Relaxed structures from a DFT study of the aqueous cleavage of the Si-O bond of SiH2(OSiH3)-OSiH3 (a cluster model of hydrogen silsesquioxane) by acid hydrolysis with H3O⁺; 3 further explicit waters

They can include metastable forms and fragments. Learned potentials proposed many of the starting structures.

The reactants' complex (17 H, 6 O and 3 Si atoms, charge +1, singlet), relaxed in B3LYP-D4 in a continuum of water:
26
pbc="F F F"
Si 2.252 -1.629 -1.038
O 1.804 -0.123 -0.484
Si 1.684 0.715 0.93
O 0.292 0.304 1.708
Si -0.368 -0.991 2.525
O -2.033 -1.437 -0.728
O 0.402 1.348 -2.508
O -1.857 1.069 -1.318
O -1.65 2.266 0.946
H 1.026 -2.431 -1.257
H 2.979 -1.442 -2.312
H 3.115 -2.28 -0.025
H 2.841 0.378 1.784
H 1.591 2.143 0.592
H 0.226 -1.062 3.879
H -1.824 -0.756 2.608
H -0.072 -2.236 1.779
H -2.724 -1.898 -1.23
H -2.465 2.262 1.473
H -0.965 1.22 -1.803
H 0.699 2.269 -2.594
H 1.037 0.924 -1.897
H -1.927 0.071 -1.11
H -1.215 -1.924 -0.92
H -1.031 1.672 1.416
H -1.816 1.565 -0.421

The products' complex (17 H, 6 O and 3 Si atoms, charge +1, singlet), relaxed in B3LYP-D4 in a continuum of water:
26
pbc="F F F"
Si -0.121 -2.212 1.842
O -1.097 -1.069 1.164
Si -2.217 -0.663 0.047
O 1.055 1.566 0.324
Si 0.685 1.801 1.927
O -0.668 2.271 -1.638
O 2.398 -0.382 -0.856
O -1.487 -0.282 -1.392
O 0.684 -1.541 -2.131
H 1.26 -2.041 1.339
H -0.146 -2.037 3.312
H -0.618 -3.563 1.486
H -3.083 -1.828 -0.221
H -2.956 0.515 0.538
H -0.78 1.925 2.105
H 1.212 0.635 2.67
H 1.342 3.035 2.428
H 1.937 0.369 -0.378
H -1.334 2.949 -1.438
H -0.276 2.533 -2.487
H 3.046 0.029 -1.451
H 1.502 -1.017 -1.543
H 0.446 1.916 -0.376
H -1.225 0.667 -1.54
H 0.637 -2.472 -1.85
H -0.194 -1.104 -1.879

An intermediate (17 H, 6 O and 3 Si atoms, charge +1, singlet), relaxed in B3LYP-D4 in a continuum of water:
26
pbc="F F F"
Si 1.021 1.375 -1.818
O 0.584 0.743 -0.363
Si -0.241 -0.418 0.464
O 0.374 0.495 2.087
Si 1.388 1.849 2.148
O -0.47 -0.506 4.294
O -0.865 -1.327 -1.025
O 0.888 -2.614 -2.45
O -2.634 -0.161 -2.535
H 1.758 0.363 -2.614
H -0.185 1.806 -2.567
H 1.893 2.54 -1.552
H 0.494 -1.614 0.898
H -1.622 -0.134 0.877
H 1.572 2.12 3.591
H 2.682 1.531 1.514
H 0.734 2.997 1.49
H -0.28 -1.456 4.359
H 0.035 0.095 2.967
H -1.435 -0.436 4.378
H -0.212 -1.84 -1.608
H -1.564 -0.887 -1.614
H 1.402 -1.986 -2.984
H 0.503 -3.234 -3.091
H -2.335 0.736 -2.759
H -3.485 -0.037 -2.085
